Relaxed structures: P6/mmm YSi2(11-20) on I4/mcm TlInSe2(100)

2 cells of YSi2(11-20) on 1 of TlInSe2(100), with [1-100] along [001]; the film is strained by +1.5% and −2.5% in the plane and +1.5% along its normal. The learned potential PET-MAD placed the film on the substrate, for up to three pairs of terminations. DFT then relaxed up to 6 Å on each side of the interface, with the rest of the substrate held and the rest of the film rigid, and the same atoms of each slab alone.

The interface (12 In, 24 Se, 24 Si, 12 Tl and 12 Y atoms), relaxed in r2SCAN+rVV10:
84
Lattice="6.8662 0 0 0 8.0701 0 0 0 50.4" pbc="T T F"
Se 6.859 1.442 7.323
Se 3.423 6.632 7.321
In 1.712 0.009 8.621
In 5.144 8.065 8.617
Tl 5.144 4.011 8.806
Tl 1.711 4.059 8.808
Se 3.433 1.412 10.06
Se 6.864 6.66 10.059
Se 0 2.636 11.329
Se 3.433 5.432 11.329
Tl 1.716 0 12.722
Tl 5.15 0 12.722
In 1.716 4.035 12.722
In 5.15 4.035 12.722
Se 3.433 2.634 14.123
Se 0 5.436 14.123
Se 0 1.401 15.356
Se 3.433 6.669 15.356
In 1.716 0 16.757
In 5.15 0 16.757
Tl 1.716 4.035 16.757
Tl 5.15 4.035 16.757
Se 3.433 1.401 18.158
Se 0 6.669 18.158
Se 0 2.634 19.391
Se 3.433 5.436 19.391
Tl 1.716 0 20.792
Tl 5.15 0 20.792
In 1.716 4.035 20.792
In 5.15 4.035 20.792
Se 3.433 2.634 22.194
Se 0 5.436 22.194
Se 0 1.401 23.426
Se 3.433 6.669 23.426
In 1.716 0 24.827
In 5.15 0 24.827
Tl 1.716 4.035 24.827
Tl 5.15 4.035 24.827
Se 0 6.681 26.245
Se 3.433 1.374 26.253
Se 6.863 2.569 27.38
Se 3.431 5.505 27.439
In 1.728 3.987 28.761
In 5.133 3.986 28.763
Tl 1.708 8.045 28.856
Tl 5.146 8.043 28.866
Se 3.429 2.531 30.071
Se 6.864 5.436 30.082
Si 2.253 7.346 32.725
Si 4.614 7.345 32.726
Si 2.242 3.237 32.813
Si 4.627 3.236 32.813
Y 0 5.251 32.984
Y 0.001 1.262 33.097
Y 3.433 5.294 34.838
Si 1.171 7.287 34.832
Si 5.697 7.289 34.832
Y 3.433 1.251 34.884
Si 1.164 3.27 34.899
Si 5.703 3.272 34.9
Y 6.864 1.236 36.922
Si 2.297 3.281 36.92
Si 4.564 3.276 36.917
Y 6.864 5.297 36.932
Si 2.29 7.298 36.887
Si 4.572 7.294 36.884
Y 3.429 1.25 38.902
Si 1.145 3.265 38.925
Si 5.713 3.272 38.924
Y 3.429 5.285 38.902
Si 1.145 7.3 38.925
Si 5.713 7.307 38.924
Y 6.862 1.249 40.992
Si 2.247 3.271 40.966
Si 4.611 3.266 40.965
Y 6.862 5.284 40.992
Si 2.247 7.306 40.966
Si 4.611 7.301 40.965
Y 3.427 1.25 42.776
Y 3.427 5.285 42.776
Si 1.194 3.267 43.068
Si 5.662 3.263 43.066
Si 1.194 7.302 43.068
Si 5.662 7.298 43.066

The slab of I4/mcm TlInSe2(100) alone (12 In, 24 Se and 12 Tl atoms), relaxed in r2SCAN+rVV10:
48
Lattice="6.8662 0 0 0 8.0701 0 0 0 36" pbc="T T F"
Se 6.859 1.442 6.522
Se 3.423 6.632 6.521
In 1.712 0.009 7.821
In 5.144 8.065 7.816
Tl 5.144 4.011 8.005
Tl 1.711 4.059 8.007
Se 3.433 1.412 9.26
Se 6.864 6.66 9.258
Se 0 2.636 10.529
Se 3.433 5.432 10.528
Tl 1.716 0 11.922
Tl 5.15 0 11.922
In 1.716 4.035 11.922
In 5.15 4.035 11.922
Se 3.433 2.634 13.323
Se 0 5.436 13.323
Se 0 1.401 14.556
Se 3.433 6.669 14.555
In 1.716 0 15.957
In 5.15 0 15.957
Tl 1.716 4.035 15.957
Tl 5.15 4.035 15.957
Se 3.433 1.401 17.358
Se 0 6.669 17.358
Se 0 2.634 18.59
Se 3.433 5.436 18.59
Tl 1.716 0 19.992
Tl 5.15 0 19.992
In 1.716 4.035 19.992
In 5.15 4.035 19.992
Se 3.433 2.634 21.393
Se 0 5.436 21.393
Se 0 1.401 22.625
Se 3.433 6.669 22.625
In 1.716 0 24.027
In 5.15 0 24.027
Tl 1.716 4.035 24.027
Tl 5.15 4.035 24.027
Se 3.436 1.408 25.409
Se 0.003 6.66 25.409
Se 6.804 2.639 26.688
Se 3.373 5.435 26.687
Tl 4.911 0.296 27.982
Tl 1.479 7.784 27.983
In 1.71 3.942 28.128
In 5.145 4.136 28.129
Se 3.488 2.648 29.479
Se 0.054 5.427 29.479

The strained slab of P6/mmm YSi2(11-20) alone (24 Si and 12 Y atoms), relaxed in r2SCAN+rVV10:
36
Lattice="6.8662 0 0 0 8.0701 0 0 0 24" pbc="T T F"
Si 2.246 3.259 6.877
Si 4.62 3.257 6.877
Si 2.246 7.294 6.877
Si 4.619 7.292 6.877
Y 6.865 1.241 7.165
Y 6.865 5.276 7.165
Y 3.432 1.241 8.965
Si 1.166 3.257 8.964
Si 5.699 3.26 8.964
Y 3.432 5.276 8.965
Si 1.166 7.292 8.964
Si 5.699 7.295 8.964
Y 6.864 1.241 11.009
Si 2.294 3.262 10.998
Si 4.567 3.255 10.996
Y 6.864 5.276 11.009
Si 2.294 7.297 10.998
Si 4.567 7.29 10.996
Y 3.431 1.241 12.99
Si 1.146 3.255 13.014
Si 5.715 3.263 13.012
Y 3.431 5.276 12.99
Si 1.146 7.29 13.014
Si 5.715 7.298 13.012
Y 6.863 1.239 15.08
Si 2.248 3.262 15.054
Si 4.613 3.257 15.053
Y 6.863 5.274 15.08
Si 2.248 7.297 15.054
Si 4.613 7.292 15.053
Y 3.429 1.241 16.864
Y 3.429 5.276 16.864
Si 1.196 3.257 17.156
Si 5.663 3.254 17.154
Si 1.196 7.293 17.156
Si 5.663 7.289 17.154
